Relaxed crystal structures

MgMnTa2Se6 (R-3m), relaxed in r2SCAN+rVV10:
{"group": "R-3m", "cell": {"a": 3.508, "c": 57.776}, "sites": [["Mg", "3a", 0, 0, 0], ["Mn", "3b", 0, 0, 0.5], ["Ta", "6c", 0, 0, 0.0587], ["Se", "6c", 0, 0, 0.1422], ["Se", "6c", 0, 0, 0.3627], ["Se", "6c", 0, 0, 0.4203]]}

MgMnTa2Se6 (R3), relaxed in r2SCAN+rVV10:
{"group": "R3", "cell": {"a": 6.58, "c": 17.632}, "sites": [["Ta", "3a", 0, 0, 0.169], ["Ta", "3a", 0, 0, 0.3287], ["Mg", "3a", 0, 0, 0.6622], ["Mn", "3a", 0, 0, 0.8334], ["Se", "9b", 0.3267, 0.004, 0.2483], ["Se", "9b", 0.6664, 0.001, 0.7491]]}

MgMnTa2Se6 (P3), relaxed in r2SCAN+rVV10:
{"group": "P3", "cell": {"a": 6.843, "c": 32.213}, "sites": [["Ta", "1a", 0, 0, 0], ["Ta", "3d", 0.4903, -0.0179, 0.0009], ["Ta", "1a", 0, 0, 0.2002], ["Ta", "3d", 0.5001, 0.0002, 0.2001], ["Ta", "1a", 0, 0, 0.3997], ["Ta", "3d", 0.488, -0.0207, 0.3993], ["Se", "1b", "1/3", "2/3", 0.946], ["Se", "3d", 0.8326, 0.6616, 0.9493], ["Se", "1b", "1/3", "2/3", 0.055], ["Se", "3d", 0.8333, 0.6657, 0.051], ["Se", "1c", "2/3", "1/3", 0.148], ["Se", "3d", 0.1665, 0.3331, 0.1482], ["Se", "1c", "2/3", "1/3", 0.2522], ["Se", "3d", 0.1665, 0.3331, 0.2521], ["Se", "1b", "1/3", "2/3", 0.345], ["Se", "3d", 0.8333, 0.6649, 0.3493], ["Se", "1b", "1/3", "2/3", 0.4545], ["Se", "3d", 0.8341, 0.6598, 0.451], ["Mg", "1a", 0, 0, 0.5156], ["Mg", "1c", "2/3", "1/3", 0.518], ["Se", "3d", 0.3307, 0.0062, 0.5584], ["Mg", "3d", 0.664, -0.0016, 0.604], ["Se", "1a", 0, 0, 0.6565], ["Se", "1b", "1/3", "2/3", 0.654], ["Se", "1c", "2/3", "1/3", 0.6544], ["Mn", "3d", 0.3335, 0.0005, 0.7009], ["Se", "3d", 0.6628, 0.0058, 0.7479], ["Mn", "1a", 0, 0, 0.8062], ["Mn", "1b", "1/3", "2/3", 0.8019], ["Mn", "1c", "2/3", "1/3", 0.7923], ["Se", "3d", 0.3599, 0.0226, 0.8373], ["Mg", "1c", "2/3", "1/3", 0.8874]]}

MgMnTa2Se6 (P-1), relaxed in r2SCAN+rVV10:
{"group": "P-1", "cell": {"a": 6.102, "b": 6.792, "c": 42.335, "alpha": 94.2, "beta": 91.79, "gamma": 90}, "sites": [["Mg", "2i", 0.0053, 0.2613, 0.0245], ["Mg", "2i", 0.0143, 0.7801, 0.066], ["Mg", "2i", 0.4857, 0.2196, 0.934], ["Mg", "2i", 0.4947, 0.7389, 0.9755], ["Mn", "2i", 0.0247, 0.3043, 0.1183], ["Mn", "2i", 0.0323, 0.8171, 0.1515], ["Mn", "2i", 0.4677, 0.1791, 0.8491], ["Mn", "2i", 0.4751, 0.6961, 0.8817], ["Ta", "2i", 0.2067, 0.5194, 0.2707], ["Ta", "2i", 0.2087, 0.0224, 0.2708], ["Ta", "2i", 0.2261, 0.0902, 0.4236], ["Ta", "2i", 0.2261, 0.5901, 0.4236], ["Ta", "2i", 0.274, 0.1598, 0.5764], ["Ta", "2i", 0.2739, 0.6598, 0.5764], ["Ta", "2i", 0.2915, 0.2326, 0.7293], ["Ta", "2i", 0.2929, 0.7295, 0.7292], ["Se", "2i", 0.0272, 0.2525, 0.2314], ["Se", "2i", 0.0321, 0.7547, 0.231], ["Se", "2i", 0.0462, 0.2887, 0.3103], ["Se", "2i", 0.0472, 0.7888, 0.3098], ["Se", "2i", 0.0956, 0.3918, 0.537], ["Se", "2i", 0.0957, 0.8918, 0.537], ["Se", "2i", 0.1127, 0.4278, 0.6158], ["Se", "2i", 0.1127, 0.9279, 0.6158], ["Se", "2i", 0.2172, 0.476, 0.8396], ["Se", "2i", 0.2251, 0.0203, 0.888], ["Se", "2i", 0.2352, 0.5508, 0.9304], ["Se", "2i", 0.2452, 0.0722, 0.9781], ["Se", "2i", 0.2548, 0.5922, 0.0219], ["Se", "2i", 0.2651, 0.1144, 0.0695], ["Se", "2i", 0.2734, 0.6226, 0.112], ["Se", "2i", 0.2815, 0.1227, 0.1603], ["Se", "2i", 0.3873, 0.3221, 0.3842], ["Se", "2i", 0.3872, 0.8221, 0.3842], ["Se", "2i", 0.4044, 0.3582, 0.463], ["Se", "2i", 0.4043, 0.8581, 0.463], ["Se", "2i", 0.4527, 0.9631, 0.6901], ["Se", "2i", 0.4542, 0.4622, 0.6897], ["Se", "2i", 0.4676, 0.0014, 0.7688], ["Se", "2i", 0.473, 0.5001, 0.7685]]}

MgMnTa2Se6 (P1), relaxed in r2SCAN+rVV10:
{"group": "P1", "cell": {"a": 6.915, "b": 6.917, "c": 33.199, "alpha": 91.17, "beta": 92.68, "gamma": 119.98}, "sites": [["Mg", "1a", 0, 0, 0], ["Mg", "1a", 0.0234, 0.6849, 0.0837], ["Mg", "1a", 0.3246, 0.6635, 0.9995], ["Mg", "1a", 0.3626, 0.363, 0.0813], ["Mg", "1a", 0.6685, 0.3426, 0.9994], ["Mg", "1a", 0.8891, 0.5841, 0.7073], ["Mn", "1a", 0.2579, 0.9487, 0.7789], ["Mn", "1a", 0.2896, 0.3049, 0.8865], ["Mn", "1a", 0.5787, 0.6111, 0.7806], ["Mn", "1a", 0.6219, 0.9713, 0.8886], ["Mn", "1a", 0.9102, 0.2618, 0.781], ["Mn", "1a", 0.9568, 0.6392, 0.8853], ["Ta", "1a", 0.1558, 0.3495, 0.208], ["Ta", "1a", 0.1789, 0.8724, 0.2083], ["Ta", "1a", 0.2334, 0.4124, 0.4014], ["Ta", "1a", 0.2333, 0.9123, 0.4014], ["Ta", "1a", 0.298, 0.4571, 0.5953], ["Ta", "1a", 0.3177, 0.9823, 0.595], ["Ta", "1a", 0.6531, 0.3381, 0.2078], ["Ta", "1a", 0.6619, 0.8723, 0.2076], ["Ta", "1a", 0.7334, 0.4124, 0.4014], ["Ta", "1a", 0.7333, 0.9124, 0.4014], ["Ta", "1a", 0.7934, 0.4488, 0.5944], ["Ta", "1a", 0.8046, 0.9803, 0.5951], ["Se", "1a", 0.0125, 0.0358, 0.2577], ["Se", "1a", 0.0131, 0.5411, 0.2563], ["Se", "1a", 0.0222, 0.3542, 0.0491], ["Se", "1a", 0.1177, 0.1176, 0.545], ["Se", "1a", 0.1203, 0.6234, 0.5467], ["Se", "1a", 0.1528, 0.6517, 0.6438], ["Se", "1a", 0.1541, 0.1452, 0.6459], ["Se", "1a", 0.2273, 0.5954, 0.7517], ["Se", "1a", 0.2829, 0.9663, 0.8556], ["Se", "1a", 0.3164, 0.3214, 0.9586], ["Se", "1a", 0.3377, 0.0132, 0.0508], ["Se", "1a", 0.3817, 0.2318, 0.3512], ["Se", "1a", 0.3816, 0.7313, 0.3512], ["Se", "1a", 0.4183, 0.2598, 0.4516], ["Se", "1a", 0.4182, 0.7595, 0.4516], ["Se", "1a", 0.4761, 0.5091, 0.1589], ["Se", "1a", 0.4781, 0.0086, 0.1555], ["Se", "1a", 0.5152, 0.5403, 0.2557], ["Se", "1a", 0.5164, 0.0389, 0.2601], ["Se", "1a", 0.5783, 0.2758, 0.7495], ["Se", "1a", 0.6098, 0.6322, 0.8565], ["Se", "1a", 0.6179, 0.1174, 0.543], ["Se", "1a", 0.6203, 0.6226, 0.5466], ["Se", "1a", 0.6475, 0.9906, 0.961], ["Se", "1a", 0.6557, 0.6482, 0.6443], ["Se", "1a", 0.6568, 0.1459, 0.6474], ["Se", "1a", 0.6864, 0.6778, 0.0493], ["Se", "1a", 0.882, 0.2318, 0.3512], ["Se", "1a", 0.8816, 0.7315, 0.3512], ["Se", "1a", 0.9084, 0.9253, 0.7492], ["Se", "1a", 0.9183, 0.7596, 0.4516], ["Se", "1a", 0.9185, 0.2599, 0.4516], ["Se", "1a", 0.9421, 0.291, 0.8568], ["Se", "1a", 0.9772, 0.008, 0.1571], ["Se", "1a", 0.9775, 0.5168, 0.1588], ["Se", "1a", 0.9846, 0.6597, 0.9576]]}

MgMnTa2Se6 (Imm2), relaxed in r2SCAN+rVV10:
{"group": "Imm2", "cell": {"a": 62.095, "b": 3.568, "c": 11.735}, "sites": [["Ta", "2a", 0, 0, 0], ["Ta", "2a", 0, 0, 0.4996], ["Ta", "2b", 0, 0.5, 0.2497], ["Ta", "2b", 0, 0.5, 0.7498], ["Se", "4c", 0.0267, 0, 0.169], ["Se", "4c", 0.0267, 0, 0.6687], ["Se", "4c", 0.4734, 0, 0.419], ["Se", "4c", 0.4733, 0, 0.9187], ["Se", "4c", 0.0782, 0, 0.341], ["Se", "4c", 0.0757, 0, 0.8437], ["Se", "4c", 0.4227, 0, 0.0888], ["Se", "4c", 0.4233, 0, 0.5972], ["Ta", "4c", 0.1025, 0, 0.0122], ["Ta", "4c", 0.1044, 0, 0.5085], ["Ta", "4c", 0.3977, 0, 0.2616], ["Ta", "4c", 0.3952, 0, 0.7616], ["Se", "4c", 0.1322, 0, 0.3421], ["Se", "4c", 0.129, 0, 0.8425], ["Se", "4c", 0.37, 0, 0.0981], ["Se", "4c", 0.3703, 0, 0.5872], ["Mn", "4c", 0.1821, 0, 0.3388], ["Mn", "4c", 0.1855, 0, 0.6724], ["Mn", "4c", 0.1857, 0, 0.0051], ["Se", "4c", 0.3174, 0, 0.3389], ["Se", "4c", 0.317, 0, 0.6717], ["Se", "4c", 0.317, 0, 0.0057], ["Se", "4c", 0.2277, 0, 0.3388], ["Se", "4c", 0.2281, 0, 0.6718], ["Se", "4c", 0.2282, 0, 0.0058], ["Mg", "4c", 0.2729, 0, 0.3387], ["Mg", "4c", 0.2735, 0, 0.6742], ["Mg", "4c", 0.2735, 0, 0.0034]]}

MgMnTa2Se6 (P1), relaxed in r2SCAN+rVV10:
{"group": "P1", "cell": {"a": 6.845, "b": 6.854, "c": 32.291, "alpha": 88.4, "beta": 90.63, "gamma": 119.98}, "sites": [["Ta", "1a", 0, 0, 0], ["Ta", "1a", 0.4928, 0.9823, 0.0009], ["Ta", "1a", 0.0192, 0.5073, 0.001], ["Ta", "1a", 0.4942, 0.5103, 0.0011], ["Ta", "1a", -0.0014, -0.027, 0.1998], ["Ta", "1a", 0.4987, -0.0267, 0.1997], ["Ta", "1a", -0.0017, 0.4729, 0.1997], ["Ta", "1a", 0.4988, 0.4729, 0.1997], ["Ta", "1a", -0.0112, -0.0604, 0.3985], ["Ta", "1a", 0.4902, 0.927, 0.3986], ["Ta", "1a", 0.0099, 0.4518, 0.398], ["Ta", "1a", 0.4879, 0.4569, 0.3987], ["Se", "1a", 0.3361, 0.6742, 0.9464], ["Se", "1a", 0.8355, 0.668, 0.9497], ["Se", "1a", 0.3409, 0.1788, 0.9498], ["Se", "1a", 0.8313, 0.1752, 0.9492], ["Se", "1a", 0.3342, 0.6595, 0.055], ["Se", "1a", 0.8346, 0.659, 0.051], ["Se", "1a", 0.3346, 0.1601, 0.0508], ["Se", "1a", 0.833, 0.1596, 0.051], ["Se", "1a", 0.6661, 0.3135, 0.1477], ["Se", "1a", 0.1659, 0.3132, 0.148], ["Se", "1a", 0.6664, 0.8136, 0.1479], ["Se", "1a", 0.166, 0.8136, 0.148], ["Se", "1a", 0.6641, 0.2988, 0.2516], ["Se", "1a", 0.1643, 0.2989, 0.2516], ["Se", "1a", 0.6643, 0.7989, 0.2515], ["Se", "1a", 0.1642, 0.799, 0.2516], ["Se", "1a", 0.3297, 0.6198, 0.3448], ["Se", "1a", 0.8267, 0.614, 0.3479], ["Se", "1a", 0.3311, 0.1192, 0.3491], ["Se", "1a", 0.8286, 0.1197, 0.3479], ["Se", "1a", 0.3286, 0.6068, 0.4534], ["Se", "1a", 0.8235, 0.597, 0.45], ["Se", "1a", 0.3287, 0.1045, 0.4485], ["Se", "1a", 0.8292, 0.1057, 0.4502], ["Mg", "1a", 0.2981, 0.0754, 0.5276], ["Mg", "1a", 0.9634, 0.4108, 0.5153], ["Se", "1a", 0.6384, 0.088, 0.5612], ["Se", "1a", 0.9726, 0.731, 0.5611], ["Se", "1a", 0.2829, 0.3973, 0.5603], ["Mg", "1a", 0.9627, 0.0672, 0.6072], ["Mg", "1a", 0.2964, 0.7281, 0.6073], ["Mg", "1a", 0.6307, 0.4014, 0.6073], ["Se", "1a", 0.2926, 0.0568, 0.6569], ["Se", "1a", 0.6297, 0.7277, 0.6551], ["Se", "1a", 0.9714, 0.3909, 0.6597], ["Mn", "1a", 0.621, 0.0549, 0.7029], ["Mn", "1a", 0.9551, 0.7166, 0.7028], ["Mn", "1a", 0.3043, 0.3856, 0.7029], ["Se", "1a", 0.971, 0.0366, 0.7532], ["Se", "1a", 0.312, 0.7157, 0.7524], ["Se", "1a", 0.631, 0.3794, 0.7475], ["Mn", "1a", 0.6455, 0.0249, 0.799], ["Mn", "1a", 0.9831, 0.7084, 0.7991], ["Mn", "1a", 0.3266, 0.364, 0.8038], ["Se", "1a", 0.3419, 0.0277, 0.8416], ["Se", "1a", 0.6632, 0.6886, 0.8419], ["Se", "1a", 0.9663, 0.3648, 0.8363], ["Mg", "1a", 0.6591, 0.3533, 0.8861]]}

MgMnTa2Se6 (P21/m), relaxed in r2SCAN+rVV10:
{"group": "P2_1/m", "cell": {"a": 6.356, "b": 3.593, "c": 37.469, "beta": 90.53}, "sites": [["Mg", "2e", 0.0023, 0.25, 0.0454], ["Mg", "2e", 0.5023, 0.25, 0.0455], ["Mn", "2e", 0.4865, 0.25, 0.8652], ["Mn", "2e", 0.9937, 0.25, 0.8634], ["Ta", "2e", 0.4807, 0.25, 0.6951], ["Ta", "2e", 0.4978, 0.25, 0.5458], ["Ta", "2e", 0.5063, 0.25, 0.3755], ["Ta", "2e", 0.5192, 0.25, 0.2271], ["Se", "2e", 0.2215, 0.25, 0.7516], ["Se", "2e", 0.2369, 0.25, 0.595], ["Se", "2e", 0.2458, 0.25, 0.9241], ["Se", "2e", 0.2511, 0.25, 0.106], ["Se", "2e", 0.26, 0.25, 0.2758], ["Se", "2e", 0.2444, 0.25, 0.4317], ["Se", "2e", 0.7092, 0.25, 0.8059], ["Se", "2e", 0.7491, 0.25, 0.9851], ["Se", "2e", 0.7341, 0.25, 0.4867], ["Se", "2e", 0.7583, 0.25, 0.6463], ["Se", "2e", 0.7619, 0.25, 0.1657], ["Se", "2e", 0.7838, 0.25, 0.3268]]}
